Relaxed structures: amorphous Ge22Te59Se19

A learned potential made each cell by melting and quenching, and DFT then relaxed it at 0 K.

A cell of the glass, with its volume free (22 Ge, 19 Se and 59 Te atoms), relaxed in r2SCAN+rVV10:
100
Lattice="15.1289 0 0 0 15.1289 0 0 0 15.1289" pbc="T T T"
Te 3.448 1.473 0.049
Se 10.448 9.011 0.271
Te 3.6 13.904 0.506
Se 7.336 1.748 0.62
Te 13.098 11.623 0.69
Te 0.938 13.087 1.048
Ge 10.228 5.189 1.188
Te 14.269 7.261 1.244
Te 11.276 2.815 1.314
Te 7.673 5.449 1.405
Te 3.355 10.431 1.363
Te 10.928 13.355 1.417
Te 4.99 8.136 1.603
Te 2.911 6.37 1.684
Te 8.448 10.11 1.827
Ge 11.833 8.174 1.975
Te 0.311 3.678 2.307
Te 4.203 2.566 2.525
Te 5.262 0.107 3.363
Te 6.485 11.764 3.367
Te 10.773 6.36 3.463
Se 12.36 9.878 3.544
Se 13.287 0.413 3.648
Te 9.673 2.399 3.587
Ge 14.305 5.741 3.584
Ge 10.091 10.698 3.785
Se 10.648 13.036 3.921
Te 1.797 6.834 4.246
Ge 14.802 2.158 4.32
Te 1.481 9.64 4.27
Te 0.949 13.498 4.478
Se 5.17 4.698 4.934
Ge 11.733 1.652 4.972
Te 6.853 1.129 5.382
Ge 6.703 10.423 5.53
Te 1.623 0.985 5.624
Te 4.977 8.483 5.563
Te 3.511 12.868 5.695
Te 13.253 3.599 5.885
Te 9.175 9.675 6.013
Te 7.616 5.203 6.144
Te 1.73 3.756 6.824
Ge 0.666 9.455 6.767
Ge 4.362 3.832 6.937
Te 12.901 7.311 7.007
Te 11.114 0.265 7.099
Te 13.416 10.474 7.089
Se 0.396 7.15 7.202
Te 14.687 13.106 7.174
Ge 6.274 7.134 7.328
Te 8.173 13.595 7.322
Te 5.93 11.921 7.557
Te 5.332 1.519 7.661
Te 9.948 6.283 7.668
Ge 2.085 12.451 7.837
Te 9.362 2.165 8.027
Se 2.074 10.207 8.554
Te 4.413 5.808 8.677
Se 9.683 11.964 8.684
Se 7.227 8.621 8.875
Se 14.62 1.501 9.231
Te 10.922 4.15 9.194
Ge 1.143 3.206 9.375
Te 2.869 14.074 9.719
Se 14.064 13.018 9.908
Te 12.88 7.445 9.979
Ge 8.861 7.208 10.138
Te 6.551 4.652 10.349
Se 0.286 5.204 10.379
Ge 0.42 14.757 10.355
Te 10.819 9.141 10.511
Se 3.045 2.924 10.792
Ge 9.283 12.975 10.8
Te 6.639 13.392 10.971
Te 10.791 15.059 11.085
Te 7.045 1.157 11.709
Se 3.434 6.99 11.841
Ge 2.134 4.939 11.855
Ge 5.573 6.075 12.334
Te 8.544 3.655 12.415
Te 14.67 7.723 12.453
Te 2.409 11.194 12.471
Se 9.512 11.457 12.641
Te 1.081 0.246 12.855
Te 7.486 7.831 12.875
Te 13.363 12.085 13.126
Ge 7.229 11.967 13.16
Te 12.571 4.025 13.57
Ge 0.689 12.808 13.586
Te 10.684 0.225 13.792
Ge 8.042 0.315 13.979
Te 13.935 1.131 13.993
Se 4.943 4.536 14.049
Te 5.895 9.856 14.005
Se 1.416 4.412 14.062
Ge 14.5 5.727 14.064
Te 10.968 6.306 14.054
Te 1.711 9.401 14.429
Ge 7.154 3.813 14.623
Se 7.064 13.495 14.967

A cell of the glass, with its volume free (22 Ge, 19 Se and 59 Te atoms), relaxed in r2SCAN+rVV10:
100
Lattice="15.0708 0 0 0 15.0708 0 0 0 15.0708" pbc="T T T"
Se 2.859 4.098 0.044
Te 13.7 3.657 0.3
Ge 11.843 5.5 0.46
Se 0.142 7.199 0.634
Te 4.658 10.04 0.629
Se 13.489 10.659 0.624
Se 9.726 4.418 0.713
Te 8.835 9.031 0.766
Se 4.022 15.026 0.842
Te 0.494 0.779 0.943
Ge 0.521 9.534 0.879
Ge 9.603 0.237 1.006
Se 8.597 13.172 1.453
Ge 6.144 0.803 1.592
Te 3.776 7.732 1.865
Te 13.112 0.365 2.367
Se 5.998 2.986 2.568
Ge 9.59 5.714 2.729
Se 11.854 6.463 2.682
Te 7.735 7.559 2.736
Te 10.452 11.219 3.147
Ge 7.175 14.162 3.078
Te 10.354 1.409 3.208
Ge 1.18 1.906 3.201
Te 1.453 10.071 3.265
Te 2.32 4.329 3.422
Te 0.409 12.637 3.517
Te 6.044 12.012 3.948
Te 3.202 0.39 4.175
Te 12.519 9.726 4.208
Ge 4.332 2.804 4.261
Te 8.334 0.303 5.041
Te 14.387 2.318 5.004
Te 9.058 4.414 4.98
Te 6.518 5.743 5.348
Te 8.566 11.081 5.328
Ge 13.742 11.818 5.314
Te 3.497 7.104 5.619
Te 12.391 14.02 5.684
Te 3.925 9.818 5.854
Te 14.422 6.557 5.999
Ge 1.031 4.168 6.091
Te 9.948 7.28 6.197
Ge 1.562 0.138 6.428
Te 6.102 13.883 6.51
Te 5.207 3.625 6.601
Te 10.858 9.916 7.012
Ge 12.03 6.065 7.207
Te 14.931 10.487 7.239
Te 11.686 3.482 7.454
Te 6.156 9.891 7.525
Te 3.194 13.171 7.565
Se 2.696 1.94 7.718
Te 10.63 13.86 7.763
Te 3.402 6.255 8.305
Te 6.168 0.822 8.502
Ge 14.816 6.514 8.638
Te 14.383 0.606 8.969
Se 0.438 4.226 8.977
Te 7.811 4.573 8.961
Te 0.796 12.351 8.985
Te 9.046 10.497 9.157
Se 12.61 6.987 9.346
Te 1.666 8.142 9.309
Ge 3.563 0.228 9.407
Ge 13.445 3.033 9.352
Te 6.793 6.959 9.786
Te 4.854 9.872 10.021
Te 12.301 14.289 10.031
Te 7.94 14.652 10.329
Te 9.137 8.169 10.625
Te 5.477 12.551 10.623
Te 9.755 1.698 10.833
Te 4.257 4.962 11.36
Se 12.493 3.322 11.533
Te 8.086 3.711 11.589
Te 11.568 10.472 11.667
Se 0.307 5.816 12.126
Se 14.966 9.315 12.316
Se 0.995 2.108 12.372
Se 4.948 1.706 12.525
Se 2.331 14.013 12.574
Te 3.488 7.306 12.687
Te 9.858 13.979 12.715
Se 14.437 13.03 12.843
Ge 3.068 3.212 12.905
Ge 14.433 3.787 12.862
Te 9.444 11.296 13.192
Ge 13.502 10.944 13.337
Te 6.006 12.7 13.332
Ge 14.238 7.356 13.519
Te 11.651 7.213 13.577
Te 7.677 7.468 13.607
Ge 4.328 14.721 13.571
Te 2.379 10.158 14.067
Ge 1.227 12.989 14.502
Te 11.757 14.8 14.734
Te 6.656 5.278 14.828
Se 7.741 1.311 14.948
Ge 4.197 6.102 14.889

A cell of the glass, with its volume free (22 Ge, 19 Se and 59 Te atoms), relaxed in r2SCAN+rVV10:
100
Lattice="15.1335 0 0 0 15.1335 0 0 0 15.1335" pbc="T T T"
Se 3.097 13.036 0.03
Se 8.876 11.911 0.212
Te 5.162 0.467 0.38
Te 1.818 6.335 0.447
Ge 14.711 4.882 0.514
Te 12.616 6.387 0.792
Te 0.871 9.33 0.952
Te 11.003 1.044 1.07
Te 6.903 2.526 1.064
Te 2.474 2.771 1.228
Se 9.067 8.424 1.152
Se 9.293 4.692 1.524
Se 4.98 8.445 1.638
Ge 5.642 11.646 1.609
Se 15.04 11.69 1.88
Ge 1.89 12.92 2.092
Ge 9.058 10.575 2.217
Te 15.05 3.01 2.341
Te 6.415 14.101 2.357
Ge 2.935 9.289 2.547
Ge 10.331 2.938 2.719
Te 6.148 5.322 3.248
Te 11.308 11.134 3.295
Se 3.514 11.538 3.303
Ge 12.559 5.894 3.364
Se 7.222 11.193 3.585
Te 13.72 14.681 3.602
Te 1.405 14.869 3.751
Se 12.319 3.57 3.884
Ge 5.213 7.675 3.892
Te 14.248 9.027 3.87
Te 10.433 14.559 4.025
Te 14.863 6.423 4.44
Se 10.741 7.019 4.386
Se 2.868 7.999 4.546
Te 8.79 2.023 4.672
Te 4.733 2.167 4.931
Ge 11.812 9.082 4.926
Te 3.042 4.363 4.972
Te 8.044 4.764 5.202
Te 6.653 9.072 5.51
Te 13.529 12.933 5.832
Te 0.61 3.181 5.906
Te 11.043 13.826 6.602
Te 3.415 0.609 6.762
Te 1.946 11.049 6.773
Te 10.276 9.792 6.965
Te 13.054 1.92 7.054
Te 5.778 6.984 7.249
Te 14.827 9.432 7.542
Te 10.134 2.635 7.68
Te 7.168 2.755 8.079
Te 12.975 6.269 8.138
Ge 1.414 3.761 8.32
Te 2.18 6.283 8.345
Te 1.478 13.171 8.397
Te 6.649 0.069 8.706
Ge 11.316 8.196 8.739
Te 7.51 10.762 8.797
Te 3.399 2.159 9.04
Te 13.479 11.506 9.019
Ge 6.974 8.358 9.099
Ge 15.112 7.355 9.28
Te 9.158 6.757 9.488
Ge 13.299 2.276 9.579
Se 3.153 9.937 9.941
Se 14.983 3.885 10.119
Te 11.973 13.912 10.313
Te 10.972 3.012 10.427
Ge 2.447 12.112 10.625
Te 14.265 0.204 10.849
Te 7.491 3.935 10.777
Te 12.295 9.466 10.808
Se 5.855 7.577 11.051
Te 4.622 13.448 11.13
Te 8.022 14.962 11.051
Ge 4.639 9.489 11.718
Te 3.286 4.777 11.804
Te 0.078 7.966 11.86
Ge 9.446 7.195 12.13
Te 6.327 1.889 12.269
Te 11.956 6.894 12.371
Te 0.464 12.099 12.362
Se 8.665 9.44 12.457
Se 2.33 0.836 12.647
Te 5.813 11.587 12.76
Te 10.792 13.615 12.841
Ge 2.187 6.831 12.977
Te 7.994 5.532 13.506
Se 14.678 3.7 13.569
Se 3.636 8.627 13.673
Ge 1.412 14.06 13.778
Te 4.738 3.976 14.012
Ge 1.045 1.984 14.33
Te 12.424 9.967 14.302
Te 8.825 1.627 14.372
Ge 10.227 4.143 14.387
Ge 9.783 9.859 14.497
Te 12.709 12.704 14.602
Se 14.924 0.073 15.091

A cell of the glass, with its volume free (22 Ge, 19 Se and 59 Te atoms), relaxed in r2SCAN+rVV10:
100
Lattice="15.1105 0 0 0 15.1105 0 0 0 15.1105" pbc="T T T"
Te 8.499 6.982 0.141
Ge 14.795 5.785 0.175
Se 14.021 9.747 0.315
Te 8.576 10.989 0.278
Ge 7.533 4.563 0.384
Ge 1.239 9.291 0.585
Te 7.964 0.017 0.65
Te 0.922 3.529 0.721
Te 5.427 1.042 1.021
Te 4.774 9.077 1.004
Te 5.057 4.931 1.103
Se 1.442 7.009 1.202
Te 12.46 5.948 1.353
Te 12.179 13.323 1.973
Te 8.977 3.241 2.146
Te 1.766 14.175 2.309
Te 10.891 9.382 2.372
Te 6.921 10.98 2.479
Te 2.306 10.377 2.7
Te 14.495 3.036 2.936
Te 5.484 7.472 3.219
Te 2.543 1.382 3.531
Ge 10.862 11.697 3.566
Te 13.347 14.969 3.879
Te 2.767 5.841 4.011
Te 14.889 10.602 4.007
Te 8.54 12.78 3.964
Te 7.066 3.816 4.187
Te 14.996 5.45 4.363
Te 5.068 0.557 4.597
Te 11.628 7.853 4.555
Te 4.775 12.976 4.986
Ge 10.912 0.044 5.11
Te 11.125 2.851 5.065
Te 4.644 9.487 5.108
Te 0.206 12.745 5.627
Te 3.562 3.867 5.724
Te 9.179 8.18 5.844
Se 11.824 11.526 5.772
Ge 8.688 2.943 6.026
Te 14.611 1.936 6.392
Se 7.959 0.778 6.758
Ge 0.383 4.493 6.902
Ge 9.975 10.463 6.864
Se 8.159 12.028 7.138
Te 12.971 5.694 7.329
Te 5.131 6.339 7.293
Te 6.31 9.047 7.262
Te 2.391 0.198 7.418
Te 2.401 7.457 7.41
Te 14.795 9.035 7.542
Ge 4.047 13.193 7.514
Se 11.734 15.048 7.525
Ge 12.312 2.616 7.581
Ge 0.854 11.425 7.817
Te 8.93 4.59 8.06
Ge 9.613 0.483 8.473
Se 3.143 11.201 8.488
Te 3.941 2.265 8.82
Se 5.85 13.786 8.947
Se 10.627 10.278 9.186
Ge 8.74 11.709 9.445
Te 14.523 12.829 9.503
Ge 1.075 14.787 9.67
Te 9.531 2.652 9.95
Ge 5.773 6.379 9.853
Ge 2.053 7.127 10.012
Ge 14.86 8.133 10.025
Te 14.539 1.696 10.081
Te 13.248 6.034 10.056
Te 8.23 7.166 10.232
Ge 4.632 0.228 10.339
Se 5.583 4.059 10.508
Te 9.216 14.038 10.517
Se 1.83 4.858 10.737
Se 6.879 10.955 10.788
Te 4.206 8.101 11.153
Se 2.729 14.293 11.31
Se 14.342 9.935 11.504
Se 6.329 0.49 11.993
Ge 3.802 4.634 12.095
Te 7.756 9.029 12.213
Te 12.371 14.225 12.417
Te 15.034 2.255 12.681
Te 11.127 4.542 12.732
Se 14.827 6.549 13.021
Se 3.337 2.583 13.165
Se 11.328 8.507 13.189
Se 7.463 3.512 13.376
Ge 13.695 8.611 13.38
Te 10.22 0.515 13.675
Ge 5.598 2.025 13.701
Te 2.678 10.16 13.711
Te 4.535 6.497 13.825
Te 1.047 12.529 13.819
Te 7.458 13.066 13.923
Te 14.258 15.069 14.185
Ge 10.921 6.5 14.408
Te 11.421 2.707 14.815
Te 3.08 14.101 14.948

A cell of the glass, with its volume free (22 Ge, 19 Se and 59 Te atoms), relaxed in r2SCAN+rVV10:
100
Lattice="15.0225 0 0 0 15.0225 0 0 0 15.0225" pbc="T T T"
Ge 1.913 2.544 0.127
Te 8.075 4.481 0.383
Ge 14.745 7.128 0.546
Se 2.054 13.046 0.826
Se 3.565 4.165 0.924
Te 4.987 7.435 0.908
Ge 3.691 11.275 1.145
Te 0.124 9.642 1.381
Te 6.193 11.838 1.504
Se 0.698 1.338 1.722
Te 8.987 8.628 1.898
Te 6.39 0.578 1.976
Te 10.342 2.197 2.031
Ge 6.462 9.253 2.042
Ge 2.914 0.265 2.155
Te 14.558 5.239 2.335
Te 10.059 13.018 2.405
Ge 12.552 13.891 2.39
Se 8.58 6.181 2.454
Ge 8.815 0.275 2.888
Te 2.85 9.504 3.001
Ge 3.514 4.219 3.324
Te 12.423 1.184 3.648
Te 14.195 12.401 3.739
Te 12.549 9.511 3.899
Te 1.538 5.796 4.105
Te 5.628 5.477 4.245
Ge 5.094 0.399 4.275
Se 3.254 2.06 4.342
Te 11.685 6.933 4.427
Te 3.157 13.701 4.381
Te 5.408 9.213 4.456
Ge 5.752 11.832 4.999
Te 9.208 3.511 5.226
Ge 8.733 0.926 5.26
Se 8.219 11.734 5.284
Te 14.738 14.698 5.394
Te 9.173 7.466 5.61
Te 14.542 8.866 5.783
Te 13.861 4.483 6.185
Te 1.421 10.821 6.174
Te 6.478 0.369 6.51
Ge 4.801 5.957 6.689
Te 0.585 2.321 6.817
Se 2.876 7.42 6.796
Te 10.309 14.593 6.794
Te 9.733 9.65 7.113
Se 12.398 11.787 7.202
Ge 8.042 13.026 7.341
Te 7.714 4.104 7.498
Te 4.758 11.353 7.543
Ge 14.108 13.393 7.637
Te 11.762 3.591 7.726
Se 6.323 7.441 7.816
Ge 4.388 8.842 8.076
Te 4.571 3.829 8.158
Se 1.014 12.245 8.366
Se 11.451 8.267 8.498
Ge 12.92 10.097 8.879
Te 9.132 1.391 8.951
Ge 14.682 1.766 9.222
Te 0.106 8.708 9.299
Se 13.236 14.885 9.258
Te 2.25 4.91 9.453
Te 13.203 3.722 10.132
Se 3.566 9.047 10.338
Te 1.728 0.749 10.531
Te 7.595 10.684 10.516
Te 9.875 14.299 10.631
Te 8.066 3.634 10.659
Te 5.533 14.778 10.727
Se 12.314 11.303 10.854
Te 9.287 7.56 10.998
Te 13.694 7.416 11.274
Te 5.901 8.587 11.266
Te 2.96 3.2 11.474
Te 10.286 5.05 11.563
Te 4.053 12.803 11.951
Ge 7.715 14.176 12.091
Ge 13.391 9.79 12.319
Te 5.338 5.408 12.418
Se 0.513 10.816 12.516
Te 11.791 1.56 12.651
Te 0.024 14.786 12.849
Te 7.85 11.763 13.026
Te 6.723 2.895 13.147
Te 0.283 3.711 13.403
Ge 2.454 14.112 13.64
Te 8.691 8.149 13.688
Se 8.08 0.546 13.985
Se 1.505 7.064 13.955
Se 3.711 10.27 13.996
Se 3.61 1.151 14.075
Ge 1.496 9.433 14.148
Te 10.88 14.53 14.244
Ge 6.757 6.453 14.329
Te 11.911 9.645 14.449
Te 12.268 6.898 14.568
Te 12.888 3.181 14.695
Te 13.405 13.316 14.934

A cell of the glass, with its volume free (22 Ge, 19 Se and 59 Te atoms), relaxed in r2SCAN+rVV10:
100
Lattice="14.9847 0 0 0 14.9847 0 0 0 14.9847" pbc="T T T"
Se 1.956 4.233 0.206
Te 11.456 3.194 0.269
Te 9.181 4.85 0.309
Te 11.004 13.818 0.365
Ge 4.756 1.186 0.644
Ge 9.845 1.168 0.597
Se 5.875 3.234 0.642
Se 14.942 11.123 0.612
Se 10.693 8.844 0.751
Ge 2.275 10.534 0.799
Te 2.595 7.919 0.919
Te 6.426 14.152 1.079
Te 6.066 10.478 1.375
Ge 1.178 2.437 1.564
Te 6.646 7.899 2.374
Te 3.026 0.843 2.565
Te 8.647 1.074 2.941
Te 0.559 7.593 2.853
Se 2.393 11.546 2.932
Te 12.986 14.822 3.121
Ge 5.838 3.236 3.15
Te 14.771 3.562 3.438
Te 9.237 8.54 3.442
Ge 4.737 11.482 3.388
Te 12.985 11.637 3.386
Te 4.005 5.253 3.53
Te 8.786 11.284 3.544
Te 7.865 5.176 3.552
Te 5.587 13.943 3.74
Te 12.447 8.945 4.343
Te 10.234 2.8 4.45
Te 0.4 14.207 4.58
Ge 10.946 11.9 4.975
Te 2.216 8.03 5.109
Ge 11.767 0.832 5.206
Ge 0.253 1.729 5.261
Te 5.866 5.727 5.528
Te 4.734 10.231 5.676
Te 11.282 5.938 5.996
Se 2.281 2.642 6.07
Te 14.057 5.642 6.341
Te 10.3 13.985 6.373
Se 11.532 10.073 6.462
Te 2.892 13.585 6.472
Te 5.985 1.296 6.755
Se 13.356 1.749 6.758
Te 0.726 9.566 7.001
Te 8.28 10.566 7.013
Te 5.997 12.251 7.07
Te 2.325 5.822 7.198
Ge 3.442 0.956 7.287
Te 8.469 6.584 7.759
Se 13.838 13.115 7.891
Te 5.978 3.699 8.09
Ge 11.036 7.441 8.269
Ge 9.27 4.048 8.403
Ge 1.633 7.815 8.833
Ge 13.863 5.171 8.917
Te 10.896 1.097 9.385
Ge 2.249 3.827 9.373
Te 4.629 10.221 9.429
Te 6.163 7.124 9.48
Te 14.669 11.322 9.499
Se 3.144 1.537 9.597
Se 14.879 3.102 9.563
Te 8.39 10.354 9.752
Te 2.799 12.325 9.789
Te 11.449 5.205 9.903
Te 10.643 11.913 9.93
Te 13.142 14.614 9.92
Te 8.495 14.647 10.019
Se 14.737 6.98 10.16
Se 6.122 2.847 10.624
Te 12.349 9.806 10.57
Te 3.495 8.117 10.925
Te 8.423 3.841 11.1
Se 2.844 4.668 11.596
Ge 7.446 6.265 11.642
Te 5.955 13.324 11.779
Te 9.308 8.001 12.125
Se 0.802 9.622 12.143
Ge 1.925 11.777 12.199
Te 14.518 2.393 12.466
Se 0.437 13.566 12.513
Ge 9.171 14.348 12.531
Se 11.537 14.218 12.892
Ge 1.978 3.081 13.096
Te 7.99 12.112 13.176
Te 3.501 0.84 13.301
Se 12.502 6.216 13.319
Te 5.08 8.613 13.509
Te 11.766 10.177 13.491
Te 5.886 5.96 13.673
Se 8.222 1.179 13.795
Ge 14.255 9.531 13.992
Te 3.838 11.754 13.984
Ge 10.429 6.955 14.288
Ge 1.608 14.141 14.625
Te 14.53 6.994 14.666
Te 14.503 1.03 14.982
